Relaxed structures: F-43m InAs(110) on P63mc BeO(10-10)

3 cells of InAs(110) on 7 of BeO(10-10), with [1-10] along [0001]; the film is strained by +3.0% and +1.4% in the plane and −1.7% along its normal. The learned potential PET-MAD placed the film on the substrate, for up to three pairs of terminations. DFT then relaxed up to 6 Å on each side of the interface, with the rest of the substrate held and the rest of the film rigid, and the same atoms of each slab alone.

The interface (33 As, 98 Be, 33 In and 98 O atoms), relaxed in r2SCAN+rVV10:
262
Lattice="0 4.3662 0 -18.8208 0 0 0 0 51.2" pbc="T T F"
O -16.133 2.743 6.545
O -13.445 2.743 6.545
O -10.756 2.743 6.545
O -8.067 2.743 6.545
O -5.379 2.743 6.545
O -2.69 2.743 6.545
O -0.001 2.743 6.545
Be -16.134 4.226 6.767
Be -13.445 4.226 6.767
Be -10.756 4.226 6.767
Be -8.068 4.226 6.767
Be -5.379 4.226 6.767
Be -2.69 4.226 6.767
Be -0.002 4.226 6.767
O -17.478 0.538 7.244
O -14.79 0.538 7.244
O -12.101 0.538 7.244
O -9.412 0.538 7.244
O -6.724 0.538 7.244
O -4.035 0.538 7.244
O -1.346 0.538 7.244
Be -17.477 2.197 7.179
Be -14.789 2.197 7.179
Be -12.1 2.197 7.179
Be -9.411 2.197 7.179
Be -6.723 2.197 7.179
Be -4.034 2.197 7.179
Be -1.345 2.197 7.179
O -17.478 2.722 8.837
O -14.789 2.722 8.837
O -12.1 2.722 8.837
O -9.412 2.722 8.837
O -6.723 2.722 8.837
O -4.034 2.722 8.837
O -1.345 2.722 8.837
Be -17.477 4.351 8.868
Be -14.788 4.351 8.868
Be -12.099 4.351 8.868
Be -9.41 4.351 8.868
Be -6.722 4.351 8.868
Be -4.033 4.351 8.868
Be -1.344 4.351 8.868
O -16.132 0.537 9.595
O -13.444 0.537 9.595
O -10.755 0.537 9.595
O -8.066 0.537 9.595
O -5.377 0.537 9.595
O -2.689 0.537 9.595
O 0 0.537 9.595
Be -16.133 2.193 9.589
Be -13.444 2.193 9.589
Be -10.755 2.193 9.589
Be -8.066 2.193 9.589
Be -5.378 2.193 9.589
Be -2.689 2.193 9.589
Be -0.001 2.193 9.589
Be -16.132 0 11.15
Be -13.444 0 11.15
Be -10.755 0 11.15
Be -8.066 0 11.15
Be -5.377 0 11.15
Be -2.689 0 11.15
Be 0 0 11.15
O -16.132 2.716 11.15
O -13.444 2.716 11.15
O -10.755 2.716 11.15
O -8.066 2.716 11.15
O -5.377 2.716 11.15
O -2.689 2.716 11.15
O 0 2.716 11.15
O -17.477 0.533 11.926
O -14.788 0.533 11.926
O -12.099 0.533 11.926
O -9.41 0.533 11.926
O -6.722 0.533 11.926
O -4.033 0.533 11.926
O -1.344 0.533 11.926
Be -17.477 2.183 11.926
Be -14.788 2.183 11.926
Be -12.099 2.183 11.926
Be -9.41 2.183 11.926
Be -6.722 2.183 11.926
Be -4.033 2.183 11.926
Be -1.344 2.183 11.926
Be -17.477 0 13.478
Be -14.788 0 13.478
Be -12.099 0 13.478
Be -9.41 0 13.478
Be -6.722 0 13.478
Be -4.033 0 13.478
Be -1.344 0 13.478
O -17.477 2.716 13.478
O -14.788 2.716 13.478
O -12.099 2.716 13.478
O -9.41 2.716 13.478
O -6.722 2.716 13.478
O -4.033 2.716 13.478
O -1.344 2.716 13.478
O -16.132 0.533 14.255
O -13.443 0.533 14.255
O -10.755 0.533 14.255
O -8.066 0.533 14.255
O -5.377 0.533 14.255
O -2.689 0.533 14.255
O 0 0.533 14.255
Be -16.132 2.183 14.255
Be -13.443 2.183 14.255
Be -10.755 2.183 14.255
Be -8.066 2.183 14.255
Be -5.377 2.183 14.255
Be -2.689 2.183 14.255
Be 0 2.183 14.255
Be -16.132 0 15.807
Be -13.443 0 15.807
Be -10.755 0 15.807
Be -8.066 0 15.807
Be -5.377 0 15.807
Be -2.689 0 15.807
Be 0 0 15.807
O -16.132 2.716 15.807
O -13.443 2.716 15.807
O -10.755 2.716 15.807
O -8.066 2.716 15.807
O -5.377 2.716 15.807
O -2.689 2.716 15.807
O 0 2.716 15.807
O -17.477 0.533 16.583
O -14.788 0.533 16.583
O -12.099 0.533 16.583
O -9.41 0.533 16.583
O -6.722 0.533 16.583
O -4.033 0.533 16.583
O -1.344 0.533 16.583
Be -17.477 2.183 16.583
Be -14.788 2.183 16.583
Be -12.099 2.183 16.583
Be -9.41 2.183 16.583
Be -6.722 2.183 16.583
Be -4.033 2.183 16.583
Be -1.344 2.183 16.583
Be -17.474 0.009 18.143
Be -14.794 0.007 18.141
Be -12.101 0.005 18.137
Be -6.725 0.004 18.146
Be -1.347 0.004 18.143
O -17.477 2.72 18.131
O -14.78 2.717 18.135
O -12.104 2.717 18.129
O -9.404 2.719 18.137
O -6.732 2.715 18.145
O -4.028 2.718 18.142
O -1.347 2.715 18.143
Be -9.404 0.009 18.152
Be -4.022 0.01 18.157
O -16.125 0.537 18.886
O -13.438 0.536 18.913
O -10.764 0.536 18.895
O -8.056 0.536 18.934
O -5.389 0.536 18.903
O -2.67 0.534 18.926
O -0.01 0.536 18.896
Be -18.81 2.175 18.885
Be -16.141 2.171 18.879
Be -13.443 2.172 18.866
Be -10.749 2.172 18.867
Be -8.08 2.174 18.906
Be -5.369 2.175 18.882
Be -2.694 2.172 18.906
O -16.111 2.721 20.442
O -10.774 2.723 20.412
O -5.396 2.72 20.45
Be -18.796 0.009 20.493
Be -16.134 0.007 20.537
Be -13.478 0.012 20.53
Be -10.737 0.007 20.505
Be -5.342 0.007 20.503
O -18.818 2.721 20.476
O -13.442 2.722 20.513
O -2.672 2.716 20.521
Be -8.098 0.008 20.579
Be -2.686 0.004 20.59
O -8.082 2.718 20.553
Be -14.806 2.053 20.984
Be -12.083 2.091 21.006
Be -6.718 2.08 20.985
Be -1.326 2.064 20.983
O -17.481 0.557 21.133
O -14.789 0.564 21.203
O -12.12 0.558 21.236
O -9.431 0.558 21.178
O -4.033 0.554 21.153
Be -17.435 2.109 21.163
Be -9.475 2.095 21.194
Be -4.04 2.1 21.204
O -6.71 0.565 21.3
O -1.294 0.566 21.308
As -17.425 2.624 23.429
As -10.589 2.578 23.4
As -4.636 2.61 23.42
In -18.808 0.435 23.591
In -12.009 0.388 23.581
In -6.043 0.422 23.577
As -14.082 0.392 25.3
In -15.663 2.575 25.392
As -7.84 0.395 25.522
As -1.713 0.397 25.567
In -3.198 2.579 25.593
In -9.332 2.577 25.667
In -18.793 0.399 27.598
In -12.597 0.399 27.554
In -6.261 0.401 27.636
As -17.221 2.582 27.575
As -11.045 2.582 27.659
As -4.764 2.584 27.691
As -14.131 0.397 29.732
As -7.857 0.397 29.732
As -1.584 0.397 29.732
In -15.669 2.58 29.732
In -9.395 2.58 29.732
In -3.122 2.58 29.732
In -18.806 0.397 31.847
In -12.532 0.397 31.847
In -6.258 0.397 31.847
As -17.268 2.58 31.847
As -10.994 2.58 31.847
As -4.721 2.58 31.847
As -14.131 0.397 33.963
As -7.857 0.397 33.963
As -1.584 0.397 33.963
In -15.669 2.58 33.962
In -9.395 2.58 33.962
In -3.122 2.58 33.962
In -18.806 0.397 36.078
In -12.532 0.397 36.078
In -6.258 0.397 36.078
As -17.268 2.58 36.078
As -10.994 2.58 36.078
As -4.721 2.58 36.078
As -14.131 0.397 38.193
As -7.857 0.397 38.193
As -1.584 0.397 38.193
In -15.669 2.58 38.193
In -9.395 2.58 38.193
In -3.122 2.58 38.193
In -18.788 0.404 40.275
In -12.515 0.404 40.275
In -6.241 0.404 40.275
As -17.237 2.586 40.328
As -10.964 2.586 40.328
As -4.69 2.586 40.328
As -14.147 0.407 42.4
As -7.873 0.407 42.4
As -1.6 0.407 42.4
In -15.675 2.59 42.502
In -9.401 2.59 42.502
In -3.127 2.59 42.502
In -18.373 0.407 44.024
In -12.1 0.407 44.024
In -5.826 0.407 44.024
As -17.096 2.59 44.749
As -10.823 2.59 44.749
As -4.549 2.59 44.749

The strained slab of F-43m InAs(110) alone (33 As and 33 In atoms), relaxed in r2SCAN+rVV10:
66
Lattice="0 4.3662 0 -18.8208 0 0 0 0 35.84" pbc="T T F"
As -17.05 2.575 7.118
As -10.777 2.574 7.118
As -4.503 2.575 7.118
In -18.321 0.392 7.847
In -12.047 0.391 7.847
In -5.774 0.392 7.847
In -15.638 2.573 9.368
In -9.364 2.575 9.368
In -3.091 2.574 9.368
As -14.1 0.39 9.475
As -7.827 0.392 9.475
As -1.553 0.391 9.475
In -18.75 0.388 11.599
In -12.477 0.388 11.599
In -6.203 0.389 11.599
As -17.199 2.571 11.552
As -10.925 2.571 11.552
As -4.652 2.572 11.552
As -14.09 0.385 13.689
As -7.817 0.385 13.689
As -1.543 0.385 13.689
In -15.628 2.568 13.689
In -9.355 2.568 13.689
In -3.081 2.568 13.689
In -18.765 0.385 15.804
In -12.492 0.385 15.804
In -6.218 0.385 15.804
As -17.227 2.568 15.805
As -10.953 2.568 15.805
As -4.68 2.568 15.805
As -14.09 0.385 17.92
As -7.817 0.385 17.92
As -1.543 0.385 17.92
In -15.628 2.568 17.92
In -9.355 2.568 17.92
In -3.081 2.568 17.92
In -18.765 0.385 20.035
In -12.492 0.385 20.035
In -6.218 0.385 20.035
As -17.227 2.568 20.035
As -10.953 2.568 20.035
As -4.68 2.568 20.035
As -14.09 0.385 22.15
As -7.817 0.385 22.15
As -1.543 0.385 22.15
In -15.628 2.568 22.15
In -9.355 2.568 22.15
In -3.081 2.568 22.15
In -18.748 0.391 24.232
In -12.474 0.391 24.232
In -6.201 0.391 24.232
As -17.197 2.574 24.285
As -10.923 2.574 24.285
As -4.649 2.574 24.285
As -14.106 0.394 26.357
As -7.833 0.394 26.357
As -1.559 0.394 26.357
In -15.634 2.578 26.46
In -9.361 2.578 26.46
In -3.087 2.578 26.46
In -18.333 0.395 27.982
In -12.059 0.395 27.982
In -5.785 0.395 27.982
As -17.056 2.577 28.706
As -10.782 2.577 28.706
As -4.509 2.577 28.706
